Relaxed structures: Fm-3m LiCl(100) on P42/mcm AgTaF6(001)

4 cells of LiCl(100) on 2 of AgTaF6(001), with [001] along [100]; the film is strained by −2.6% and −2.6% in the plane and +2.0% along its normal. The learned potential PET-MAD placed the film on the substrate, for up to three pairs of terminations. DFT then relaxed up to 6 Å on each side of the interface, with the rest of the substrate held and the rest of the film rigid, and the same atoms of each slab alone.

The interface (8 Ag, 32 Cl, 48 F, 32 Li and 8 Ta atoms), relaxed in r2SCAN+rVV10:
128
Lattice="4.9509 0 0 0 9.9017 0 0 0 50.4" pbc="T T F"
F 3.444 8.215 6.533
F 1.515 1.601 6.561
F 3.377 3.413 6.638
F 1.556 6.421 6.63
Ag 4.938 9.872 6.573
Ta 2.377 2.606 7.99
F 3.929 5.933 8.049
Ta 2.572 7.228 7.97
F 1.014 3.895 8.066
F 1.297 8.677 8.131
F 3.671 1.172 8.157
F 1.346 1.55 9.23
F 3.621 8.28 9.2
F 3.324 3.495 9.367
F 1.631 6.356 9.362
Ag 4.936 4.941 10.349
Ag 4.923 9.88 10.379
F 3.435 1.516 11.343
F 1.516 3.435 11.343
F 3.435 6.466 11.343
F 1.516 8.386 11.343
F 1.121 1.121 12.682
Ta 2.475 2.475 12.682
F 3.829 3.829 12.682
F 1.121 6.072 12.682
Ta 2.475 7.426 12.682
F 3.829 8.78 12.682
F 3.435 1.516 14.021
F 1.516 3.435 14.021
F 3.435 6.466 14.021
F 1.516 8.386 14.021
Ag 0 0 15.001
Ag 0 4.951 15.001
F 1.516 1.516 15.981
F 3.435 3.435 15.981
F 1.516 6.466 15.981
F 3.435 8.386 15.981
F 3.829 1.121 17.32
Ta 2.475 2.475 17.32
F 1.121 3.829 17.32
F 3.829 6.072 17.32
Ta 2.475 7.426 17.32
F 1.121 8.78 17.32
F 3.481 3.395 18.649
F 1.523 1.512 18.654
F 1.517 6.46 18.655
F 3.445 8.309 18.701
Ag 4.768 0.175 19.575
Ag 4.71 5.218 19.692
F 1.513 3.681 20.481
F 1.361 8.617 20.572
F 3.209 1.494 20.672
F 3.078 6.497 20.96
F 3.883 3.82 21.683
F 0.853 1.504 21.899
Ta 2.329 2.664 21.871
F 3.611 8.939 21.911
F 0.698 6.497 22.011
Ta 2.16 7.753 22.065
F 1.618 3.949 23.092
F 1.199 8.822 23.317
F 3.148 1.841 23.387
F 2.954 6.867 23.576
Ag 4.566 5.036 23.712
Li 0.813 9.187 25.289
Li 3.269 1.676 25.381
Cl 0.786 1.754 25.592
Cl 3.281 4.185 25.74
Cl 0.725 6.598 25.653
Cl 3.292 9.175 25.661
Li 3.165 6.8 25.772
Li 0.877 4.088 26.062
Li 0.786 1.647 28.226
Li 3.269 9.191 28.209
Cl 3.264 1.74 28.295
Li 0.764 6.718 28.338
Cl 3.245 6.665 28.286
Cl 0.792 9.134 28.286
Cl 0.8 4.196 28.375
Li 3.284 4.176 28.406
Cl 0.787 1.723 30.902
Li 3.263 1.723 30.902
Li 0.787 4.198 30.902
Cl 3.263 4.198 30.902
Cl 0.787 6.674 30.902
Li 3.263 6.674 30.902
Li 0.787 9.149 30.902
Cl 3.263 9.149 30.902
Li 0.787 1.723 33.494
Cl 3.263 1.723 33.494
Cl 0.787 4.198 33.494
Li 3.263 4.198 33.494
Li 0.787 6.674 33.494
Cl 3.263 6.674 33.494
Cl 0.787 9.149 33.494
Li 3.263 9.149 33.494
Cl 0.787 1.723 36.087
Li 3.263 1.723 36.087
Li 0.787 4.198 36.087
Cl 3.263 4.198 36.087
Cl 0.787 6.674 36.087
Li 3.263 6.674 36.087
Li 0.787 9.149 36.087
Cl 3.263 9.149 36.087
Li 0.787 1.723 38.679
Cl 3.263 1.723 38.679
Cl 0.787 4.198 38.679
Li 3.263 4.198 38.679
Li 0.787 6.674 38.679
Cl 3.263 6.674 38.679
Cl 0.787 9.149 38.679
Li 3.263 9.149 38.679
Cl 0.788 1.721 41.241
Cl 3.263 4.197 41.241
Cl 0.788 6.672 41.241
Cl 3.263 9.148 41.241
Li 3.269 1.726 41.309
Li 0.793 4.201 41.309
Li 3.269 6.677 41.309
Li 0.793 9.152 41.309
Li 0.789 1.725 43.695
Li 3.265 4.2 43.695
Li 0.789 6.675 43.695
Li 3.265 9.151 43.695
Cl 3.265 1.721 43.881
Cl 0.789 4.197 43.881
Cl 3.265 6.672 43.881
Cl 0.789 9.148 43.881

The strained slab of Fm-3m LiCl(100) alone (32 Cl and 32 Li atoms), relaxed in r2SCAN+rVV10:
64
Lattice="4.9509 0 0 0 9.9017 0 0 0 32" pbc="T T F"
Cl 0.788 1.728 6.906
Cl 3.261 4.205 6.909
Cl 0.788 6.68 6.908
Cl 3.267 9.157 6.908
Li 3.264 1.724 7.108
Li 0.784 4.203 7.108
Li 3.262 6.681 7.108
Li 0.79 9.159 7.108
Li 0.788 1.732 9.465
Li 3.262 4.207 9.466
Li 0.788 6.682 9.457
Li 3.262 9.156 9.478
Cl 3.264 1.73 9.553
Cl 0.787 4.206 9.553
Cl 3.262 6.682 9.553
Cl 0.787 9.157 9.552
Cl 0.787 1.731 12.114
Li 3.262 1.731 12.114
Li 0.787 4.207 12.114
Cl 3.262 4.207 12.114
Cl 0.787 6.682 12.114
Li 3.262 6.682 12.114
Li 0.787 9.158 12.114
Cl 3.262 9.158 12.114
Li 0.787 1.731 14.707
Cl 3.262 1.731 14.707
Cl 0.787 4.207 14.707
Li 3.262 4.207 14.707
Li 0.787 6.682 14.707
Cl 3.262 6.682 14.707
Cl 0.787 9.158 14.707
Li 3.262 9.158 14.707
Cl 0.787 1.731 17.299
Li 3.262 1.731 17.299
Li 0.787 4.207 17.299
Cl 3.262 4.207 17.299
Cl 0.787 6.682 17.299
Li 3.262 6.682 17.299
Li 0.787 9.158 17.299
Cl 3.262 9.158 17.299
Li 0.787 1.731 19.892
Cl 3.262 1.731 19.892
Cl 0.787 4.207 19.892
Li 3.262 4.207 19.892
Li 0.787 6.682 19.892
Cl 3.262 6.682 19.892
Cl 0.787 9.158 19.892
Li 3.262 9.158 19.892
Cl 0.787 1.73 22.454
Li 3.268 1.735 22.521
Li 0.793 4.21 22.521
Cl 3.263 4.205 22.454
Cl 0.787 6.681 22.454
Li 3.268 6.686 22.521
Li 0.793 9.161 22.521
Cl 3.263 9.156 22.454
Li 0.789 1.733 24.908
Li 3.264 4.209 24.908
Li 0.789 6.684 24.908
Li 3.264 9.16 24.908
Cl 3.264 1.73 25.094
Cl 0.789 4.205 25.094
Cl 3.264 6.681 25.094
Cl 0.789 9.156 25.094
